Relaxed point defects in Li2ZnGeSe4 (I-4)

Each is one defect in a periodic cell, named by the atoms that it adds and removes. Nearby atoms may have rearranged, and its site needn't be the most stable one. Unless it was free, the lattice is the bulk crystal's, which may come from another functional.

One Se vacancy (Ge6Li12Se23Zn6, charge -2), loosely relaxed in r2SCAN+rVV10:
47
Lattice="-8.7753 2.9251 -5.3687 -2.9251 8.7753 5.3687 2.9251 8.7753 -5.3687" pbc="T T T"
Li -5.87 11.465 -10.353
Li -5.86 8.62 -8.075
Zn -2.768 11.636 -7.807
Se -7.164 13.05 -6.879
Se -4.539 10.364 -6.845
Se -7.269 7.203 -6.719
Li -2.872 8.83 -5.503
Ge -5.908 11.678 -5.397
Ge -6.151 5.703 -5.095
Li -3.067 14.699 -5.069
Se -4.492 7.372 -4.299
Se -1.31 10.35 -4.208
Se -7.245 10.253 -4.067
Se -7.167 16.112 -4.076
Se -4.596 13.018 -3.956
Se 1.214 7.091 -3.908
Li -8.542 5.879 -2.812
Li -3.103 5.921 -2.845
Zn -5.733 8.717 -2.772
Zn -0.119 8.837 -2.781
Li -2.852 11.626 -2.765
Li -8.798 11.721 -2.705
Zn -5.985 14.551 -2.589
Se -4.901 4.814 -1.545
Se -1.579 7.421 -1.404
Se -4.337 10.16 -1.356
Se -1.523 13.299 -1.384
Se -4.296 15.899 -1.392
Se -7.22 7.388 -1.298
Se -7.508 13.265 -1.265
Se -10.199 10.29 -1.161
Se -1.063 1.347 -1.119
Ge -2.791 3.08 -0.296
Li 0.081 11.721 -0.17
Li -0.049 5.803 -0.063
Li -5.935 11.715 -0.057
Ge -8.711 8.792 -0.019
Ge -2.923 8.794 -0.038
Ge -3.003 14.506 0.024
Se -1.482 10.21 1.192
Se -4.229 7.428 1.379
Se -4.345 13.094 1.38
Se -1.489 4.393 1.481
Se -7.36 10.195 1.452
Zn -2.82 5.955 2.743
Zn -2.825 11.595 2.733
Li -5.648 8.854 2.881

One Se vacancy (Ge6Li12Se23Zn6, charge -1, atomic moments summing to 0.6 μB), loosely relaxed in r2SCAN+rVV10:
47
Lattice="-8.7753 2.9251 -5.3687 -2.9251 8.7753 5.3687 2.9251 8.7753 -5.3687" pbc="T T T"
Li -5.896 8.675 -8.09
Zn -2.707 11.469 -7.773
Se -4.531 10.345 -6.795
Se -7.183 13.074 -6.845
Se -7.244 7.209 -6.69
Li -2.955 8.75 -5.432
Ge -5.881 11.726 -5.385
Ge -5.835 17.52 -5.371
Li 2.813 8.646 -5.292
Li -2.959 14.66 -5.313
Ge -6.159 5.662 -5.084
Se -4.541 7.295 -4.158
Se -7.215 10.308 -4.06
Se -1.396 10.28 -4.076
Se 1.278 7.191 -3.985
Se -4.54 13.105 -4.017
Se -7.208 16.109 -4.048
Li -8.579 5.834 -2.807
Li -2.994 5.933 -2.818
Zn -5.767 8.776 -2.743
Zn -0.078 8.793 -2.707
Li -8.757 11.733 -2.687
Li -2.921 11.681 -2.716
Zn -5.962 14.556 -2.596
Se -4.443 4.435 -1.414
Se -7.302 7.427 -1.356
Se -1.518 13.304 -1.385
Se -4.322 15.952 -1.39
Se -1.348 1.527 -1.283
Se -1.552 7.415 -1.349
Se -4.342 10.169 -1.324
Se -10.165 10.223 -1.235
Se -7.485 13.28 -1.248
Li 0.015 5.846 -0.065
Li -5.906 11.748 -0.054
Li 0.03 11.699 -0.115
Ge -2.864 3.01 -0.003
Ge -2.917 8.807 -0.016
Ge -2.966 14.586 -0.016
Se -4.244 7.386 1.336
Se -1.523 10.208 1.28
Se -4.31 13.185 1.326
Se -7.373 10.165 1.351
Se -1.443 4.416 1.452
Zn -2.851 5.926 2.72
Li -5.75 8.794 2.748
Zn -2.857 11.729 2.701

One Li vacancy (Ge6Li11Se24Zn6, charge -1), relaxed in r2SCAN+rVV10:
47
Lattice="-8.7753 2.9251 -5.3687 -2.9251 8.7753 5.3687 2.9251 8.7753 -5.3687" pbc="T T T"
Li -5.828 11.795 -10.614
Li -5.843 8.766 -8.057
Se -7.087 13.093 -6.837
Se -7.241 7.207 -6.692
Se -4.427 10.329 -6.709
Li -8.695 14.588 -5.48
Li -2.914 8.77 -5.389
Ge -5.863 11.7 -5.405
Ge -5.858 5.834 -5.327
Li -8.809 8.691 -5.268
Ge 0.015 11.716 -5.328
Se 1.342 7.243 -4.014
Se -4.47 7.269 -4.033
Se -7.201 10.303 -4.031
Se -1.363 10.27 -4.032
Se -4.499 13.095 -4.038
Se -7.209 16.147 -4.045
Se -7.239 4.604 -3.888
Zn -5.893 2.96 -2.72
Li -2.907 5.865 -2.673
Zn -5.893 8.721 -2.664
Li -8.796 11.685 -2.688
Li -2.94 11.679 -2.696
Zn -5.86 14.618 -2.701
Zn 0.045 8.824 -2.638
Se -7.551 7.407 -1.476
Se -1.531 13.272 -1.36
Se -4.318 15.971 -1.356
Se -1.517 1.571 -1.327
Se -4.304 4.268 -1.342
Se -1.476 7.424 -1.31
Se -4.343 10.095 -1.341
Se -10.239 10.182 -1.296
Se -7.387 13.268 -1.338
Li -5.943 5.88 -0.125
Ge -8.785 8.785 -0.037
Ge -2.921 8.762 -0.001
Li -5.858 11.695 -0.008
Ge -2.916 14.619 -0.006
Se -4.281 7.338 1.305
Se -7.44 10.186 1.334
Se -1.561 10.191 1.312
Se -4.275 13.217 1.339
Se -1.532 4.186 1.483
Zn -2.882 5.831 2.654
Li -5.837 8.78 2.666
Zn -2.911 11.698 2.702

One Zn vacancy (Ge6Li12Se24Zn5, charge -2), loosely relaxed in r2SCAN+rVV10:
47
Lattice="-8.7753 2.9251 -5.3687 -2.9251 8.7753 5.3687 2.9251 8.7753 -5.3687" pbc="T T T"
Li -5.818 8.669 -8.114
Zn -2.928 11.682 -8.068
Li -5.862 14.628 -8.003
Se -4.45 10.296 -6.751
Se -7.339 7.233 -6.682
Se -7.237 13.027 -6.653
Li -2.867 8.57 -5.57
Ge -5.88 5.812 -5.43
Ge -0.037 11.684 -5.364
Ge -5.773 11.665 -5.314
Ge -5.867 17.594 -5.326
Li -3.112 14.572 -5.198
Li -8.562 14.685 -5.144
Se -4.52 7.228 -4.054
Se -7.219 10.239 -4.054
Se -1.374 10.219 -4.074
Se -7.243 4.452 -4.01
Se 1.388 7.242 -3.995
Se -4.673 13.072 -3.856
Se -6.927 16.178 -3.858
Li -2.96 5.816 -2.703
Zn -5.845 8.752 -2.694
Zn 0.033 8.778 -2.664
Li -2.882 11.756 -2.734
Li -3.037 17.565 -2.673
Li -8.68 11.73 -2.648
Zn -0.03 14.635 -2.647
Se -7.394 13.53 -1.533
Se -4.283 15.747 -1.52
Se -1.558 1.582 -1.357
Se -4.294 10.133 -1.372
Se -10.163 10.168 -1.375
Se -4.392 4.299 -1.274
Se -1.546 7.414 -1.35
Se -7.373 7.451 -1.32
Se -1.399 13.211 -1.233
Li -5.901 11.909 -0.253
Li -0.056 5.849 0.017
Ge -2.94 8.779 0.005
Ge -2.896 14.659 -0.047
Li -0.01 17.549 -0.005
Se -7.353 10.324 1.229
Se -4.277 13.229 1.297
Se -1.611 4.306 1.363
Se -4.307 7.395 1.364
Se -1.575 10.153 1.368
Zn -2.944 11.72 2.66

One Zn vacancy (Ge6Li12Se24Zn5, charge -1, atomic moments summing to 0.6 μB), loosely relaxed in r2SCAN+rVV10:
47
Lattice="-8.7753 2.9251 -5.3687 -2.9251 8.7753 5.3687 2.9251 8.7753 -5.3687" pbc="T T T"
Li -5.808 8.674 -8.095
Li -5.847 14.625 -8.034
Se -7.297 7.225 -6.701
Se -4.435 10.335 -6.745
Se -7.267 13.047 -6.702
Li -2.857 8.617 -5.552
Ge -5.835 5.829 -5.431
Li 2.904 8.783 -5.364
Ge -5.846 11.68 -5.368
Ge -0.042 11.691 -5.349
Li -8.609 14.622 -5.165
Li -3.069 14.622 -5.22
Se -4.48 7.242 -4.069
Se -7.215 10.242 -4.062
Se -1.401 10.246 -4.058
Se -7.208 4.461 -4.043
Se 1.371 7.236 -3.994
Se -4.727 13.145 -3.914
Se -6.885 16.096 -3.908
Zn -5.838 2.939 -2.708
Li -2.966 5.819 -2.679
Zn -5.812 8.76 -2.717
Zn -0.01 8.768 -2.676
Li -2.911 11.76 -2.69
Li -3.021 17.575 -2.651
Li -8.688 11.694 -2.626
Zn -0.027 14.62 -2.642
Se -7.367 13.508 -1.552
Se -4.296 15.752 -1.509
Se -7.344 7.44 -1.356
Se -4.301 10.133 -1.359
Se -1.563 1.589 -1.336
Se -4.394 4.306 -1.261
Se -1.551 7.41 -1.335
Se -10.178 10.141 -1.337
Se -1.436 13.221 -1.233
Li -5.894 11.874 -0.227
Li -0.053 5.834 0.008
Ge -8.736 8.809 0.01
Ge -2.938 8.773 0.017
Ge -2.928 14.64 -0.013
Se -7.353 10.3 1.256
Se -4.3 13.211 1.321
Se -1.607 4.31 1.366
Se -4.304 7.397 1.385
Se -1.58 10.144 1.388
Zn -2.95 11.714 2.682

One Ge vacancy (Ge5Li12Se24Zn6, charge -4), loosely relaxed in r2SCAN+rVV10:
47
Lattice="-8.7753 2.9251 -5.3687 -2.9251 8.7753 5.3687 2.9251 8.7753 -5.3687" pbc="T T T"
Li -5.863 11.669 -10.521
Li -5.699 8.845 -7.971
Zn -2.905 11.452 -8.039
Li -5.988 14.548 -8.019
Se -7.273 7.212 -6.746
Se -4.46 10.44 -6.716
Se -7.303 13.121 -6.637
Li -3.118 8.888 -5.467
Ge -5.868 5.824 -5.401
Li -8.718 8.89 -5.369
Ge -5.815 17.496 -5.369
Li -2.997 14.439 -5.284
Li -8.675 14.571 -5.323
Se -7.238 10.278 -4.085
Se -1.441 10.354 -4.104
Se -7.143 4.439 -3.982
Se -4.548 7.24 -4.042
Se -4.472 13.047 -3.982
Se -7.12 16.16 -3.957
Se 1.284 7.255 -3.853
Li -2.914 5.871 -2.757
Zn -6.11 8.765 -2.796
Li -8.738 11.542 -2.739
Li -2.925 11.829 -2.659
Zn -5.576 14.606 -2.743
Zn 0.02 14.609 -2.656
Li -2.933 17.546 -2.678
Zn -0.02 9.077 -2.58
Se -7.416 13.343 -1.472
Se -4.28 4.26 -1.446
Se -1.549 7.454 -1.395
Se -4.316 10.038 -1.449
Se -1.503 1.55 -1.281
Se -7.39 7.306 -1.303
Se -10.21 10.127 -1.249
Se -1.45 13.283 -1.214
Se -4.318 16.06 -1.201
Li -5.832 11.73 -0.305
Ge -2.957 2.96 -0.008
Ge -2.972 8.74 -0.027
Ge -2.888 14.674 0.064
Se -7.286 10.189 1.182
Se -1.556 4.384 1.274
Se -4.311 7.309 1.343
Se -4.304 13.171 1.273
Se -1.619 10.116 1.367
Zn -2.939 11.682 2.681

One Ge vacancy (Ge5Li12Se24Zn6, charge -3, atomic moments summing to 0.6 μB), relaxed in r2SCAN+rVV10:
47
Lattice="-8.7753 2.9251 -5.3687 -2.9251 8.7753 5.3687 2.9251 8.7753 -5.3687" pbc="T T T"
Li -5.844 11.673 -10.56
Li -5.719 8.857 -7.974
Zn -2.891 11.481 -8.044
Li -5.908 14.465 -7.964
Se -7.276 7.223 -6.757
Se -4.526 10.542 -6.725
Se -7.273 12.97 -6.584
Li -3.107 8.948 -5.486
Ge -5.867 5.847 -5.415
Li -8.76 8.831 -5.357
Li -8.678 14.53 -5.263
Li -3.008 14.456 -5.309
Se -4.54 7.283 -4.079
Se -7.307 10.319 -4.103
Se -7.116 4.438 -3.996
Se -1.41 10.347 -4.05
Se -4.497 13.041 -4.015
Se -7.112 16.167 -3.969
Se 1.304 7.242 -3.89
Li -2.948 5.869 -2.769
Zn -6.032 8.841 -2.834
Li -8.761 11.613 -2.715
Li -2.927 11.839 -2.674
Zn -5.595 14.602 -2.748
Zn 0.018 14.612 -2.652
Li -2.92 17.54 -2.68
Zn -0.02 8.943 -2.59
Se -7.405 13.36 -1.467
Se -4.278 4.256 -1.41
Se -7.371 7.371 -1.358
Se -1.57 7.41 -1.375
Se -4.306 10.071 -1.445
Se -1.5 1.545 -1.279
Se -10.198 10.136 -1.268
Se -1.454 13.274 -1.221
Se -4.318 16.061 -1.219
Li -5.839 11.74 -0.268
Ge -2.939 2.946 0.007
Ge -8.735 8.739 -0.011
Ge -2.984 8.733 -0.028
Ge -2.904 14.664 0.047
Se -7.288 10.188 1.199
Se -4.313 7.301 1.333
Se -4.313 13.185 1.281
Se -1.546 4.307 1.366
Se -1.642 10.117 1.363
Zn -2.956 11.69 2.681

One interstitial Se atom (Ge6Li12Se25Zn6, charge -2), relaxed in r2SCAN+rVV10:
49
Lattice="-8.7753 2.9251 -5.3687 -2.9251 8.7753 5.3687 2.9251 8.7753 -5.3687" pbc="T T T"
Zn -2.857 11.676 -7.961
Li -5.791 8.858 -7.832
Se -7.218 7.062 -6.76
Se -4.278 10.32 -6.495
Se -7.18 13.194 -6.488
Ge -5.856 5.789 -5.318
Ge 0.031 11.629 -5.296
Ge -5.776 11.71 -5.303
Li -2.753 8.602 -5.233
Li -2.984 14.669 -5.101
Se -7.195 10.23 -4.097
Se -7.34 16.332 -4.107
Se -4.479 7.165 -3.958
Se -7.186 4.387 -3.944
Se -1.256 10.22 -3.93
Se -4.591 13.131 -3.861
Se -0.024 5.76 -3.767
Se 1.767 7.522 -3.798
Se -1.968 3.902 -3.543
Li -2.805 11.727 -2.771
Li -8.69 11.788 -2.828
Li -8.75 5.869 -2.653
Zn -5.829 8.751 -2.682
Zn -5.992 14.884 -2.741
Zn 0.265 8.886 -2.593
Li -3.025 5.761 -2.44
Se -1.325 13.268 -1.589
Se -10.051 10.192 -1.491
Se -4.351 16.089 -1.514
Se -1.506 7.516 -1.433
Se -4.273 10.15 -1.429
Se -7.364 13.337 -1.389
Se -7.333 7.423 -1.266
Se -1.558 1.33 -1.133
Se -4.456 4.251 -1.046
Ge -3.619 13.827 -0.625
Li 0.043 5.853 -0.284
Li -5.793 11.754 -0.211
Ge -2.874 8.832 -0.042
Ge -8.772 8.855 -0.023
Li -11.512 11.64 -0.04
Li -0.114 11.854 -0.006
Se -1.407 4.331 1.19
Se -7.384 10.295 1.236
Se -4.19 7.451 1.336
Se -1.597 10.273 1.327
Zn -2.776 5.846 2.543
Li -5.859 8.848 2.582
Zn -3.1 11.498 2.823

One interstitial Se atom (Ge6Li12Se25Zn6, charge -1, atomic moments summing to 0.6 μB), loosely relaxed in r2SCAN+rVV10:
49
Lattice="-8.7753 2.9251 -5.3687 -2.9251 8.7753 5.3687 2.9251 8.7753 -5.3687" pbc="T T T"
Zn -2.881 11.686 -7.979
Li -5.864 14.595 -8.036
Li -5.758 8.967 -7.78
Se -7.216 7.108 -6.751
Se -4.249 10.398 -6.413
Se -7.194 13.305 -6.355
Ge -5.914 17.535 -5.355
Ge -5.901 5.757 -5.33
Li -2.937 14.564 -5.292
Ge -5.776 11.772 -5.223
Li -2.905 8.676 -5.102
Li -8.895 14.714 -5.139
Se -7.242 4.339 -3.988
Se -7.179 10.26 -4.033
Se -1.242 10.267 -4.013
Se -7.368 16.308 -3.973
Se -4.545 7.111 -3.935
Se -4.517 13.181 -3.805
Se 0.335 6.063 -3.714
Se 1.891 7.845 -3.671
Li -2.746 5.765 -2.76
Li -2.849 11.644 -2.766
Li -8.755 11.68 -2.755
Zn -5.886 8.69 -2.662
Zn -5.992 14.805 -2.668
Li -2.974 17.492 -2.749
Zn 0.2 9.088 -2.467
Se -1.314 13.068 -1.492
Se -1.57 1.488 -1.366
Se -1.465 7.524 -1.413
Se -10.131 10.085 -1.447
Se -4.287 10.057 -1.433
Se -7.425 13.271 -1.387
Se -4.48 16.127 -1.351
Se -4.276 4.313 -1.312
Se -7.398 7.371 -1.267
Ge -3.364 14.085 -0.473
Li -6.076 11.426 -0.308
Li 0.062 5.88 -0.165
Li -11.571 11.743 -0.233
Ge -2.886 2.899 -0.022
Ge -2.916 8.747 -0.013
Se -1.434 4.312 1.202
Se -4.67 12.741 1.22
Se -4.252 7.324 1.33
Se -7.459 10.165 1.31
Se -1.622 10.137 1.388
Zn -2.843 5.749 2.58
Zn -3.047 11.663 2.646

One interstitial Ge atom (Ge7Li12Se24Zn6, charge +4), relaxed in r2SCAN+rVV10:
49
Lattice="-8.7753 2.9251 -5.3687 -2.9251 8.7753 5.3687 2.9251 8.7753 -5.3687" pbc="T T T"
Li -5.844 8.811 -8.123
Zn -3.158 11.854 -7.937
Se -4.528 10.32 -6.687
Se -7.238 13.126 -6.691
Se -7.066 7.282 -6.591
Li -2.988 8.767 -5.388
Ge -5.904 11.699 -5.398
Ge -5.836 17.399 -5.382
Li -8.691 14.688 -5.31
Ge -5.805 5.858 -5.212
Li -2.844 14.627 -5.077
Se -1.346 10.272 -4.159
Se -7.318 4.416 -4.139
Se 1.3 7.229 -4.002
Se -4.489 7.321 -3.904
Se -7.324 10.386 -3.949
Se -4.505 12.977 -3.937
Se -7.129 16.149 -3.875
Se -1.223 4.57 -3.761
Zn -6.189 8.595 -2.831
Li -8.765 5.849 -2.708
Zn 0.05 8.913 -2.717
Zn 0.092 14.386 -2.672
Li -2.863 11.541 -2.595
Zn -5.854 14.519 -2.59
Li -2.939 17.318 -2.619
Li -2.993 5.971 -2.498
Li -5.833 11.623 -2.362
Li -8.742 11.783 -2.306
Se -1.717 1.788 -1.786
Se -1.561 7.634 -1.355
Se -10.107 9.944 -1.357
Se -4.488 4.416 -1.341
Se -1.535 13.178 -1.309
Se -4.385 15.932 -1.292
Se -7.286 7.267 -1.198
Se -7.143 13.195 -0.917
Se -4.478 10.166 -0.726
Li -0.009 17.366 -0.156
Ge -3.077 3.027 -0.1
Li -0.068 5.93 -0.083
Ge -2.882 14.651 -0.083
Ge -2.728 8.752 0.316
Se -1.535 4.249 1.178
Ge -5.464 11.315 1.162
Se -1.353 10.224 1.51
Se -4.11 7.331 1.556
Se -7.551 10.116 1.605
Zn -2.609 11.759 2.833

One interstitial Ge atom (Ge7Li12Se24Zn6, charge +2), relaxed in r2SCAN+rVV10:
49
Lattice="-8.7753 2.9251 -5.3687 -2.9251 8.7753 5.3687 2.9251 8.7753 -5.3687" pbc="T T T"
Li -5.84 11.673 -10.694
Li -5.825 8.803 -8.056
Li -5.89 14.598 -8.012
Se -4.441 10.367 -6.719
Se -7.264 7.374 -6.602
Se -7.278 13.066 -6.631
Ge -5.896 5.895 -5.353
Ge -5.826 11.713 -5.354
Li -2.988 8.799 -5.341
Ge -0.093 11.734 -5.259
Li -2.986 14.645 -5.335
Li -8.75 14.669 -5.274
Li -8.756 8.779 -5.135
Se -7.228 4.471 -4.028
Se -4.482 7.223 -4.021
Se 1.352 7.212 -4.017
Se -1.39 10.248 -3.973
Se -4.481 13.099 -3.985
Se -7.146 16.244 -4.014
Se -7.156 10.357 -3.941
Li -8.865 11.708 -2.769
Li -2.952 5.787 -2.689
Zn -5.878 8.706 -2.726
Zn 0.071 8.788 -2.679
Li -2.876 11.75 -2.681
Zn -5.847 14.646 -2.739
Zn -5.865 3.017 -2.633
Zn -0.006 14.655 -2.597
Li -3.129 17.493 -2.506
Se -7.593 13.425 -1.55
Se -1.358 7.254 -1.382
Se -4.185 9.995 -1.433
Se -4.347 4.321 -1.268
Se -7.378 7.417 -1.35
Se -10.168 10.191 -1.344
Se -1.509 13.269 -1.305
Se -1.573 1.592 -1.236
Se -4.424 15.914 -1.234
Li -6.073 11.857 -0.5
Ge -2.748 8.577 -0.109
Ge -8.767 8.8 -0.058
Ge -2.911 14.61 0
Se -4.275 7.415 1.33
Se -1.699 10.195 1.32
Se -7.4 10.294 1.26
Ge -4.584 10.349 1.263
Se -4.345 13.126 1.285
Se -1.629 4.327 1.426
Zn -2.935 11.888 2.948

One interstitial Ge atom (Ge7Li12Se24Zn6, charge +1, atomic moments summing to 0.6 μB), loosely relaxed in r2SCAN+rVV10:
49
Lattice="-8.7753 2.9251 -5.3687 -2.9251 8.7753 5.3687 2.9251 8.7753 -5.3687" pbc="T T T"
Li -5.831 8.842 -8.042
Li -5.873 14.567 -8.012
Se -4.426 10.378 -6.67
Se -7.286 7.35 -6.628
Se -7.27 13.084 -6.596
Ge -5.902 5.908 -5.347
Li -2.966 8.822 -5.294
Ge -5.828 11.727 -5.318
Ge -0.065 11.707 -5.26
Li -2.98 14.594 -5.324
Li -8.788 8.813 -5.216
Se -7.219 4.451 -4.036
Se -4.479 7.214 -4.001
Se 1.47 7.357 -4.022
Se -7.162 10.321 -3.957
Se -7.221 16.218 -4.038
Se -1.377 10.276 -3.927
Se -4.501 13.112 -3.933
Li -8.823 11.697 -2.761
Li -2.924 5.735 -2.689
Zn -5.875 8.696 -2.695
Zn 0.098 8.791 -2.659
Zn -5.856 14.719 -2.711
Zn -5.851 2.999 -2.622
Li -2.885 11.761 -2.636
Zn 0.019 14.581 -2.649
Li -3.058 17.395 -2.611
Se -7.587 13.444 -1.538
Se -1.417 7.316 -1.391
Se -4.236 10.029 -1.401
Se -10.155 10.149 -1.4
Se -1.59 1.552 -1.269
Se -4.343 4.302 -1.252
Se -7.374 7.381 -1.331
Se -1.529 13.318 -1.312
Se -4.439 16.01 -1.249
Li -6.089 11.894 -0.465
Ge -2.82 8.62 -0.052
Ge -8.798 8.765 -0.061
Li -11.625 11.697 -0.046
Li -0.041 11.753 0.035
Ge -2.901 14.704 0.061
Se -7.422 10.298 1.235
Se -4.256 7.301 1.32
Se -1.638 10.176 1.336
Ge -4.745 10.448 1.327
Se -4.37 13.044 1.251
Se -1.554 4.293 1.385
Zn -2.892 11.803 2.875

Se in place of one Li atom (Ge6Li11Se25Zn6, charge +1), relaxed in r2SCAN+rVV10:
48
Lattice="-8.7753 2.9251 -5.3687 -2.9251 8.7753 5.3687 2.9251 8.7753 -5.3687" pbc="T T T"
Li -5.765 8.774 -8.066
Se -4.467 10.402 -6.76
Se -7.202 7.26 -6.714
Se -7.216 13.102 -6.725
Li -2.931 8.82 -5.494
Ge -5.754 5.929 -5.356
Li -8.753 8.778 -5.354
Ge -5.869 11.696 -5.371
Li -2.966 14.645 -5.37
Ge -0.097 11.824 -5.341
Ge -5.776 17.457 -5.291
Se -7.142 4.505 -4.167
Se -4.404 7.36 -4.053
Se -1.399 10.305 -4.092
Se -4.486 13.084 -4.055
Se 1.176 7.136 -4.018
Se -7.213 10.314 -4.001
Se -7.213 16.092 -4.034
Li -8.7 5.798 -2.757
Zn -5.894 3.004 -2.748
Li -2.92 5.899 -2.706
Zn -5.803 8.805 -2.69
Li -2.959 11.664 -2.714
Zn -5.858 14.562 -2.718
Zn -0.037 14.574 -2.718
Li -2.889 17.439 -2.7
Zn -0.066 8.948 -2.606
Li -8.758 11.724 -2.593
Se -1.703 1.709 -1.434
Se -4.374 4.362 -1.378
Se -7.356 7.421 -1.39
Se -1.478 7.434 -1.353
Se -1.537 13.208 -1.356
Se -4.345 15.935 -1.381
Se -10.14 9.998 -1.315
Se -4.311 10.143 -1.299
Se -7.324 13.281 -1.305
Se -0.568 17.095 -0.341
Ge -3.071 14.458 -0.095
Ge -2.899 8.772 -0.002
Li -5.901 11.632 0.037
Li -0.008 11.662 0.004
Se -4.247 7.341 1.298
Se -1.559 4.311 1.355
Se -7.427 10.121 1.425
Se -1.538 10.137 1.377
Se -4.314 13.143 1.391
Zn -2.808 11.706 2.708

Se in place of one Li atom (Ge6Li11Se25Zn6, charge -1), loosely relaxed in r2SCAN+rVV10:
48
Lattice="-8.7753 2.9251 -5.3687 -2.9251 8.7753 5.3687 2.9251 8.7753 -5.3687" pbc="T T T"
Li -5.699 8.914 -8.42
Se -7.118 7.32 -6.813
Se -4.442 10.378 -6.798
Se -7.223 13.127 -6.74
Li -2.911 8.855 -5.463
Ge -5.775 5.934 -5.419
Ge -5.827 11.701 -5.437
Se -8.847 19.192 -5.155
Se -7.176 4.385 -4.372
Se -4.382 7.346 -4.093
Se -7.175 10.328 -4.06
Se -1.485 10.438 -4.058
Se -4.445 13.076 -4.081
Se -7.093 16.077 -4.127
Se 0.884 7.098 -3.635
Zn -5.921 2.979 -2.861
Li -8.734 5.781 -2.945
Li -8.666 11.868 -2.771
Zn -5.785 8.774 -2.738
Zn -5.751 14.625 -2.743
Li -2.93 5.937 -2.647
Zn -0.199 9.039 -2.6
Li -2.987 11.741 -2.588
Zn -0.058 14.707 -2.522
Li -2.831 17.641 -2.478
Se -7.232 7.285 -1.455
Se -9.829 10.049 -1.515
Se -4.407 4.344 -1.434
Se -7.27 13.34 -1.381
Se -4.375 10.144 -1.288
Se -4.311 15.988 -1.327
Se -1.57 7.537 -1.233
Se -1.581 13.282 -1.227
Se -1.491 1.644 -1.094
Ge -8.59 8.644 -0.073
Ge -2.997 3.049 -0.03
Li -5.783 5.851 0.029
Li 0.021 5.855 -0.042
Li -5.969 11.646 -0.009
Li -0.022 11.678 0.029
Ge -3.005 8.816 0.123
Ge -3.117 14.536 0.095
Se -1.676 4.438 1.365
Se -7.382 10.085 1.383
Se -1.65 10.247 1.425
Se -4.462 13.105 1.401
Se -4.346 7.41 1.461
Zn -2.983 11.767 2.852

Se in place of one Li atom (Ge6Li11Se25Zn6, charge -3), loosely relaxed in r2SCAN+rVV10:
48
Lattice="-8.7753 2.9251 -5.3687 -2.9251 8.7753 5.3687 2.9251 8.7753 -5.3687" pbc="T T T"
Li -5.839 11.723 -10.339
Li -5.771 8.712 -7.998
Se -6.99 13.02 -6.799
Se -7.242 7.211 -6.689
Se -4.399 10.318 -6.653
Ge -0.482 11.111 -6.095
Li -8.557 14.681 -5.661
Ge -5.908 5.855 -5.276
Li -2.847 8.776 -5.346
Ge -5.866 11.606 -5.306
Li -2.906 14.632 -5.08
Se -4.461 7.337 -4.099
Se -7.235 10.196 -3.962
Se -7.158 16.112 -4.02
Se -7.411 4.724 -3.903
Se 1.331 7.148 -3.89
Se -1.378 10.147 -3.908
Se -4.526 12.987 -3.883
Se -9.887 7.253 -3.242
Zn -6.052 3.101 -2.721
Li -8.785 11.715 -2.661
Li -2.944 5.891 -2.636
Zn -5.817 8.697 -2.581
Zn 0.046 8.813 -2.571
Li -2.832 11.627 -2.622
Zn -5.867 14.59 -2.611
Se -4.787 4.726 -1.572
Se -1.479 13.371 -1.355
Se -1.435 7.417 -1.255
Se -4.28 15.94 -1.298
Se -4.315 10.125 -1.236
Se -7.384 13.253 -1.23
Se -7.245 7.392 -1.125
Se -10.112 10.377 -0.998
Ge -2.832 8.785 0.046
Ge -8.654 8.827 0.091
Ge -2.917 14.56 0.08
Se -2.628 4.424 0.212
Li -0.144 5.598 0.165
Li -5.888 11.652 0.153
Se -1.382 10.273 1.196
Se -4.09 7.372 1.442
Se -4.255 13.146 1.444
Se -7.439 10.2 1.606
Li -5.691 8.75 2.739
Zn -2.824 11.55 2.746
Zn -2.627 6.009 2.92
Se -4.066 10.001 4.039

Se in place of one Li atom (Ge6Li11Se25Zn6, charge +2, atomic moments summing to 0.7 μB), relaxed in r2SCAN+rVV10:
48
Lattice="-8.7753 2.9251 -5.3687 -2.9251 8.7753 5.3687 2.9251 8.7753 -5.3687" pbc="T T T"
Li -5.793 8.754 -8.071
Zn -2.957 11.658 -8.053
Se -7.244 7.233 -6.721
Se -4.491 10.347 -6.732
Se -7.226 13.098 -6.711
Ge -5.79 5.9 -5.422
Li -8.765 8.793 -5.372
Li -2.964 8.76 -5.443
Ge -5.871 11.694 -5.368
Ge -0.122 11.809 -5.335
Li -8.778 14.578 -5.346
Ge -5.762 17.424 -5.275
Se -7.169 4.494 -4.052
Se -1.417 10.299 -4.085
Se -4.484 13.083 -4.061
Se 1.26 7.226 -4.041
Se -4.495 7.27 -4.015
Se -7.218 10.3 -4.02
Se -7.209 16.088 -4.013
Li -8.807 5.849 -2.73
Li -2.908 5.895 -2.708
Zn -5.827 8.823 -2.68
Li -2.967 11.67 -2.708
Zn -5.855 14.544 -2.714
Zn -0.056 14.586 -2.736
Li -2.914 17.478 -2.718
Zn -0.08 8.959 -2.592
Li -8.754 11.7 -2.645
Se -1.67 1.705 -1.411
Se -4.365 4.328 -1.418
Se -7.37 7.409 -1.402
Se -1.492 7.43 -1.364
Se -1.509 13.207 -1.362
Se -4.346 15.951 -1.394
Se -10.111 9.981 -1.325
Se -4.317 10.14 -1.307
Se -7.349 13.245 -1.316
Se -0.317 17.276 -0.24
Ge -3.008 14.515 -0.143
Li -5.878 5.859 -0.017
Ge -2.91 8.767 -0.01
Li -5.854 11.67 0.041
Se -1.586 4.338 1.32
Se -4.269 7.355 1.309
Se -7.416 10.14 1.381
Se -1.545 10.125 1.368
Se -4.253 13.233 1.373
Zn -2.823 11.705 2.644
